Relaxed structures from a DFT study of gaseous GeCl2(NMe3); name: dichloro(trimethylamine)germanium

They can include metastable forms and fragments. An ion may have rearranged or come apart. Learned potentials proposed many of the starting structures.

The neutral form of GeCl2(NMe3) (3 C, 2 Cl, 1 Ge, 9 H and 1 N atoms, singlet), relaxed in ωB97X-D3(BJ):
16
pbc="F F F"
Ge -1.233 1.788 0.062
Cl -1.522 1.648 -2.15
Cl 0.615 3.046 0.091
C -1.05 -1.129 -0.129
N -0.071 -0.051 0.099
C 0.474 -0.133 1.467
C 1.017 -0.125 -0.894
H -1.873 -1.033 0.594
H -1.456 -1.037 -1.145
H -0.573 -2.116 -0.007
H -0.346 -0.034 2.193
H 1.186 0.689 1.619
H 0.981 -1.1 1.623
H 1.713 0.706 -0.726
H 1.548 -1.087 -0.797
H 0.591 -0.032 -1.9

The cation of GeCl2(NMe3) (3 C, 2 Cl, 1 Ge, 9 H and 1 N atoms, charge +1, doublet), relaxed in ωB97X-D3(BJ):
16
pbc="F F F"
Ge 1.706 -0.945 -0.461
Cl 1.752 -2.492 0.974
Cl 3.15 0.545 -0.08
C -0.168 1.12 -1.072
N -0.045 -0.017 -0.111
C -0.089 0.488 1.295
C -1.144 -1.004 -0.34
H -0.12 0.738 -2.101
H 0.648 1.833 -0.901
H -1.135 1.619 -0.912
H 0.012 -0.356 1.989
H -1.055 0.988 1.457
H 0.729 1.202 1.451
H -2.11 -0.503 -0.181
H -1.091 -1.379 -1.371
H -1.039 -1.837 0.366

The anion of GeCl2(NMe3) (3 C, 2 Cl, 1 Ge, 9 H and 1 N atoms, charge -1, doublet), relaxed in ωB97X-D3(BJ):
16
pbc="F F F"
Ge -2.513 2.57 -1.058
Cl -3.766 0.641 -1.275
Cl -0.714 1.893 -2.353
C 0.747 0.694 1.193
N 0.709 -0.689 0.73
C 1.573 -0.863 -0.43
C -0.662 -1.081 0.407
H 0.115 0.801 2.089
H 0.383 1.412 0.43
H 1.781 0.962 1.468
H 1.56 -1.919 -0.746
H 2.61 -0.6 -0.163
H 1.262 -0.236 -1.291
H -1.104 -0.48 -0.41
H -0.681 -2.143 0.112
H -1.301 -0.961 1.296

The neutral form of GeCl(NMe3) (3 C, 1 Cl, 1 Ge, 9 H and 1 N atoms, doublet), relaxed in ωB97X-D3(BJ):
15
pbc="F F F"
Ge 0.705 -0.215 -2.197
Cl 1.258 1.964 -2.177
C 1.124 0.26 0.758
N 0.017 -0.119 -0.137
C -1.1 0.833 -0.011
C -0.437 -1.488 0.153
H 1.476 1.263 0.486
H 1.952 -0.451 0.626
H 0.791 0.25 1.811
H -0.746 1.836 -0.281
H -1.9 0.544 -0.707
H -1.491 0.838 1.022
H 0.403 -2.185 0.018
H -1.238 -1.761 -0.549
H -0.814 -1.568 1.186

The cation of GeCl(NMe3) (3 C, 1 Cl, 1 Ge, 9 H and 1 N atoms, charge +1, singlet), relaxed in ωB97X-D3(BJ):
15
pbc="F F F"
Ge 0.678 -0.174 -2.125
Cl 1.272 1.862 -2.225
C 1.14 0.271 0.755
N 0.025 -0.11 -0.151
C -1.108 0.845 -0.03
C -0.434 -1.494 0.151
H 1.451 1.301 0.544
H 1.991 -0.41 0.6
H 0.807 0.191 1.801
H -0.751 1.865 -0.22
H -1.89 0.585 -0.76
H -1.534 0.785 0.983
H 0.404 -2.196 0.033
H -1.243 -1.775 -0.539
H -0.807 -1.546 1.184

The anion of GeCl(NMe3) (3 C, 1 Cl, 1 Ge, 9 H and 1 N atoms, charge -1, triplet), relaxed in ωB97X-D3(BJ):
15
pbc="F F F"
Ge 1.571 3.704 -0.947
Cl 1.176 2.295 -2.786
C 1.11 -0.499 -0.13
N -0.314 -0.801 -0.053
C -1.111 0.385 -0.341
C -0.661 -1.364 1.236
H 1.347 -0.059 -1.109
H 1.693 -1.426 0
H 1.429 0.234 0.642
H -0.823 0.801 -1.317
H -2.181 0.116 -0.365
H -0.963 1.187 0.414
H -0.08 -2.284 1.415
H -1.732 -1.625 1.26
H -0.46 -0.663 2.08
